Relaxed surfaces of AgGeAsSe3 (Cc)

Miller indices refer to the conventional cell with roughly a = 6.7 Å, b = 11.6 Å, c = 8.4 Å, beta = 118.8°. A slab's termination, or an adsorbate's site, needn't be the most stable one. Unless it was free, the lattice is the bulk crystal's, which may come from another functional.

A (001) slab (4 Ag, 4 As, 4 Ge and 12 Se atoms), relaxed in r2SCAN with the first 12 atoms held:
24
Lattice="6.6617 0 0 -3.3308 5.7915 0 0 0 27.3553" pbc="T T F"
Se 1.234 0.419 11.003
Se 1.557 3.997 11.145
Se 4.647 2.013 11.313
As 2.448 2.082 12.358
Ag -0.84 4.132 12.419
Ge 5.85 0.129 12.55
Se -0.176 5.373 14.806
Se 0.148 1.795 14.948
Se 3.237 3.778 15.116
Ag 4.412 1.66 16.222
As 1.038 3.71 16.161
Ge -2.221 5.663 16.352
Se 3.077 1.829 7.128
Se -0.732 4.044 7.102
Se 2.567 5.415 7.102
Ag 0.522 1.824 7.64
As 3.861 3.779 8.332
Ge 0.521 5.681 8.566
Se 4.38 0.632 18.843
Se -1.682 4.069 18.923
Ag 2.375 4.177 19.008
Se 1.108 1.907 19.294
As -1.062 2.152 20.317
Ge 2.468 0.123 20.461

A (001) slab (8 Ag, 8 As, 8 Ge and 24 Se atoms), relaxed in r2SCAN with the first 18 atoms held:
48
Lattice="6.681 0 0 -0.0387 11.5495 0 0 0 29.6115" pbc="T T F"
Se 6.661 0.805 13.259
Se 3.301 6.58 13.259
Se 3.398 2.308 13.402
Se 0.038 8.083 13.402
Se 0.217 4.416 13.57
Se 3.538 10.19 13.57
As 4.614 0.582 14.614
As 1.254 6.356 14.614
Ag 4.476 4.454 14.676
Ag 1.116 10.229 14.676
Ge 1.251 2.434 14.806
Ge 4.572 8.208 14.806
Se 3.069 4.497 17.062
Se 6.39 10.272 17.062
Se 6.009 2.432 17.204
Se 2.65 8.207 17.204
Se 2.75 0.743 17.372
Se 6.071 6.518 17.372
Ge 0.272 0.174 8.566
Se 1.189 5.845 9.484
Se 4.94 7.997 9.561
Se 4.686 0.089 9.669
Se 4.567 4.316 9.675
Se 1.499 2.086 9.839
Se 1.332 10.03 10.126
As 5.826 6.086 10.781
Ag 2.614 7.651 10.806
Ag 5.615 2.335 11.064
Ge 2.441 4.352 11.064
Ge 5.614 9.831 11.161
As 2.377 0.388 11.325
As 3.913 2.632 18.416
As 0.564 8.375 18.42
Ag 0.621 4.47 18.539
Ag 3.966 10.231 18.483
Ge 0.511 0.667 18.62
Ge 3.821 6.378 18.674
Se 1.357 3.452 20.858
Se 4.601 9.108 20.883
Se 5.063 1.042 21.034
Se 1.271 10.475 21.024
Se 4.585 4.662 21.101
Ag 2.489 1.205 21.207
Ag 5.93 6.839 21.23
Se 1.804 6.786 21.316
As 6.024 3.073 22.084
As 2.549 8.778 22.244
Ge 5.859 10.687 22.432

A (111) slab (6 Ag, 6 As, 6 Ge and 18 Se atoms), relaxed in r2SCAN with the first 15 atoms held:
36
Lattice="6.681 0 0 -1.4441 11.8643 0 0 0 25.1839" pbc="T T F"
Ag -0.232 6.66 10.497
Se 2.107 10.966 10.58
Ge 2.518 1.416 10.902
Se 4.021 5.711 11.55
As 3.184 8.024 11.716
Se 0.371 0.612 12.06
As 5.836 2.715 12.236
Se 1.08 7.386 12.764
Ge -0.108 9.663 12.835
Se 3.789 1.674 13.133
Ag 2.614 4.214 13.409
Se 4.34 8.791 13.718
Ag 3.089 11.092 14.199
Se 0.192 3.534 14.282
Ge 5.839 5.848 14.604
Ge 4.327 9.962 7.706
As -0.025 3.397 8.113
Se 0.834 1.184 8.157
Se 2.548 8.319 8.214
As 1.101 10.196 8.499
Se 4.49 2.898 9.084
Ge 3.368 5.176 9.123
Se -0.814 8.958 9.335
Ag 5.752 0.01 9.626
Se 1.113 4.42 10.041
Se 0.605 10.105 15.271
As 1.107 0.511 15.357
Se 3.737 5.033 15.74
Ge 4.488 2.063 15.887
As 2.507 7.213 16.03
Se 4.308 11.841 16.533
Ag 5.485 8.687 16.61
Se 0.439 6.09 16.835
Ag 1.449 3.696 16.966
Se 2.426 1.344 17.229
Se 3.444 8.032 17.967

A (100) slab (8 Ag, 8 As, 8 Ge and 24 Se atoms), relaxed in r2SCAN with the first 12 atoms held:
48
Lattice="8.5214 0 0 0 11.5831 0 0 0 26.2918" pbc="T T F"
Se 5.119 3.778 13.146
Se 0.859 7.805 13.146
Se 0.544 0.419 13.212
Se 4.805 11.165 13.212
Se 0.817 3.997 13.437
Se 5.078 7.586 13.437
Ag 6.636 1.66 13.696
As 2.301 2.082 13.685
Ge 6.765 5.663 13.662
Ge 2.504 5.92 13.662
As 6.562 9.501 13.685
Ag 2.375 9.923 13.696
Se 5.454 7.151 7.026
Se 5.787 0.135 7.548
Se 5.811 3.674 7.513
Se 1.382 11.338 7.493
Ge 7.358 5.651 7.573
Ge 3.385 5.798 7.642
Se 1.686 7.661 7.587
As 7.438 1.925 7.67
As 3.076 9.594 7.677
Ag 3.408 1.349 7.867
Ag 6.408 9.124 8.35
Se 7.984 1.967 10.022
Ge 1.117 0.006 10.053
Se 3.663 9.718 10.068
Ge 5.338 0.1 10.181
Se 7.509 6.116 10.243
Se 3.345 5.545 10.274
Se 3.532 1.962 10.448
Se 7.863 9.738 10.408
Ag 5.177 7.562 10.549
As 0.746 7.773 10.604
As 5.055 3.822 10.666
Ag 0.9 4.15 10.747
Ge 0.137 0.117 15.91
Ge 4.592 0.076 15.853
Ag 0.005 7.454 15.948
Ag 4.333 4.065 16.02
Se 7.027 9.648 16.041
Se 2.793 1.951 16.063
As 4.193 7.887 16.108
Se 6.598 5.455 16.159
Se 2.442 6.24 16.195
Se 2.797 9.757 16.335
Se 6.916 1.789 16.4
As 8.5 3.806 16.917
Se 8.482 4.028 19.091
